Relaxed structures: P-3m1 Ta2C(0001) on C2/c V2Se9(110)

8 cells of Ta2C(0001) on 1 of V2Se9(110), with [1-540] along [001]; the film is strained by +3.9% and −3.8% in the plane and +0.2% along its normal. The learned potential PET-MAD placed the film on the substrate, for up to three pairs of terminations. DFT then relaxed up to 6 Å on each side of the interface, with the rest of the substrate held and the rest of the film rigid, and the same atoms of each slab alone.

The interface (24 C, 54 Se, 48 Ta and 12 V atoms), relaxed in r2SCAN+rVV10:
138
Lattice="8.1498 0 0 -0.5548 8.178 0 0 0 51.2" pbc="T T F"
Se 5.01 5.797 6.667
Se 3.109 3.157 7.508
Se 7.029 5.812 7.772
V 5.429 4.095 8.33
Se 5.545 1.676 8.662
Se 1.713 4.207 9.083
Se 1.178 0.809 9.218
Se 2.638 7.87 9.246
Se 7.366 3.017 9.475
V 3.165 2.186 9.851
Se 4.413 4.621 10.286
Se 0.354 6.111 11.343
Se 6.149 7.09 11.353
V 2.14 0.204 11.462
Se 4.249 1.508 12.001
Se 2.251 2.63 12.155
Se 7.84 0.729 12.306
Se 2.791 6.322 12.312
Se 6.31 4.296 13.476
V 7.312 6.608 13.579
Se 1.61 7.539 13.944
Se 0.136 4.526 14.627
Se 5.24 7.455 14.723
Se 3.765 4.442 15.406
V 6.214 5.373 15.771
Se 7.215 7.684 15.875
Se 6.24 3.074 17.045
Se 2.585 5.659 17.039
Se 3.695 1.149 17.246
Se 1.72 2.322 17.266
V 3.792 3.599 17.896
Se 7.421 4.897 17.951
Se 5.003 5.891 18.007
Se 7.214 0.364 19.446
Se 0.928 7.548 19.391
V 2.694 1.662 19.501
Se 4.765 2.939 20.131
Se 2.79 4.113 20.152
Se 0.245 2.188 20.353
Se 3.346 7.78 20.359
Se 6.865 5.755 21.523
V -0.283 8.066 21.626
Se 2.72 0.819 21.991
Se 0.69 5.984 22.674
Se 6.35 0.736 22.77
Se 4.32 5.9 23.453
V 6.768 6.832 23.818
Se 0.175 0.965 23.922
Se 4.187 2.619 25.01
Se 2.183 3.766 25.095
Se 6.805 4.51 25.125
Se 3.144 7.155 25.059
V 4.274 5.024 25.824
Se -0.215 6.361 26.046
Se 5.529 7.304 26.047
V 3.221 2.906 27.227
Se 1.093 1.422 27.652
Se 4.057 0.886 27.887
Se 2.95 5.34 27.924
Se 5.031 4.31 28.127
Se 7.027 2.054 28.34
V 0.06 0.815 29.956
Se 0.485 4.731 30.34
Se 6.191 7.031 30.264
Se 1.639 7.841 30.283
Se 3.053 2.846 30.384
Ta 1.582 1.433 32.177
Ta 7.491 3.44 32.207
Ta 2.37 4.548 32.217
Ta 0.183 6.574 32.15
Ta 6.722 0.475 32.27
Ta 4.611 2.483 32.288
Ta 5.33 5.544 32.262
Ta 3.186 7.578 32.283
C 1.119 3.187 33.411
C 7.073 5.199 33.428
C 0.293 0.102 33.48
C 3.318 1.125 33.469
C 4.108 4.17 33.479
C 1.921 6.266 33.465
C 4.93 7.229 33.499
C 6.295 2.138 33.553
Ta 5.039 0.773 34.734
Ta -0.112 1.823 34.71
Ta 2.842 2.833 34.692
Ta 5.84 3.857 34.721
Ta 0.66 4.896 34.674
Ta 3.641 5.88 34.717
Ta 6.659 6.915 34.707
Ta 1.481 7.953 34.703
Ta 6.824 0.519 37.146
Ta 1.661 1.542 37.146
Ta 4.647 2.564 37.146
Ta 7.634 3.586 37.146
Ta 2.471 4.608 37.146
Ta 5.458 5.631 37.146
Ta 0.295 6.653 37.146
Ta 3.282 7.675 37.146
C 0.395 0.178 38.402
C 3.381 1.201 38.402
C 6.368 2.223 38.402
C 1.205 3.245 38.402
C 4.192 4.268 38.402
C 7.179 5.29 38.402
C 2.016 6.312 38.402
C 5.003 7.334 38.402
Ta 5.102 0.861 39.66
Ta -0.061 1.883 39.66
Ta 2.926 2.905 39.66
Ta 5.913 3.928 39.66
Ta 0.75 4.95 39.66
Ta 3.736 5.972 39.66
Ta 6.723 6.994 39.66
Ta 1.56 8.017 39.66
Ta 6.849 0.536 42.071
Ta 1.686 1.559 42.071
Ta 4.673 2.581 42.071
Ta 7.66 3.603 42.071
Ta 2.497 4.625 42.071
Ta 5.484 5.648 42.071
Ta 0.321 6.67 42.071
Ta 3.308 7.692 42.071
C 0.426 0.201 43.321
C 3.413 1.223 43.321
C 6.399 2.245 43.321
C 1.236 3.268 43.321
C 4.223 4.29 43.321
C 7.21 5.312 43.321
C 2.047 6.334 43.321
C 5.034 7.357 43.321
Ta 5.132 0.881 44.587
Ta -0.031 1.903 44.587
Ta 2.956 2.925 44.587
Ta 5.943 3.947 44.587
Ta 0.78 4.97 44.587
Ta 3.767 5.992 44.587
Ta 6.753 7.014 44.587
Ta 1.59 8.037 44.587

The strained slab of P-3m1 Ta2C(0001) alone (24 C and 48 Ta atoms), relaxed in r2SCAN+rVV10:
72
Lattice="8.1498 0 0 -0.5548 8.178 0 0 0 25.6" pbc="T T F"
Ta 6.666 0.365 6.645
Ta 1.504 1.387 6.645
Ta 4.49 2.409 6.645
Ta 7.477 3.432 6.645
Ta 2.314 4.454 6.645
Ta 5.301 5.476 6.644
Ta 0.138 6.498 6.645
Ta 3.125 7.521 6.644
C 0.236 0.02 7.858
C 3.223 1.042 7.858
C 6.21 2.064 7.858
C 1.047 3.086 7.858
C 4.034 4.109 7.858
C 7.021 5.131 7.858
C 1.858 6.153 7.858
C 4.844 7.175 7.858
Ta 4.947 0.702 9.097
Ta 7.934 1.724 9.097
Ta 2.771 2.746 9.097
Ta 5.758 3.769 9.097
Ta 0.595 4.791 9.097
Ta 3.582 5.813 9.097
Ta 6.568 6.835 9.097
Ta 1.405 7.858 9.097
Ta 6.758 0.44 11.544
Ta 1.595 1.462 11.544
Ta 4.582 2.484 11.544
Ta 7.569 3.506 11.544
Ta 2.406 4.529 11.544
Ta 5.393 5.551 11.544
Ta 0.23 6.573 11.544
Ta 3.216 7.595 11.544
C 0.329 0.099 12.801
C 3.316 1.121 12.801
C 6.303 2.143 12.801
C 1.14 3.166 12.801
C 4.127 4.188 12.801
C 7.113 5.21 12.801
C 1.95 6.232 12.801
C 4.937 7.255 12.801
Ta 5.037 0.781 14.058
Ta 8.023 1.803 14.058
Ta 2.86 2.826 14.058
Ta 5.847 3.848 14.058
Ta 0.684 4.87 14.058
Ta 3.671 5.892 14.058
Ta 6.658 6.915 14.058
Ta 1.495 7.937 14.058
Ta 6.784 0.457 16.47
Ta 1.621 1.479 16.47
Ta 4.607 2.501 16.47
Ta 7.594 3.523 16.47
Ta 2.431 4.546 16.47
Ta 5.418 5.568 16.47
Ta 0.255 6.59 16.47
Ta 3.242 7.612 16.47
C 0.36 0.121 17.719
C 3.347 1.143 17.719
C 6.334 2.166 17.719
C 1.171 3.188 17.719
C 4.158 4.21 17.719
C 7.144 5.232 17.719
C 1.982 6.255 17.719
C 4.968 7.277 17.719
Ta 5.067 0.801 18.985
Ta -0.096 1.823 18.985
Ta 2.89 2.845 18.985
Ta 5.877 3.868 18.985
Ta 0.714 4.89 18.985
Ta 3.701 5.912 18.985
Ta 6.688 6.934 18.985
Ta 1.525 7.957 18.985
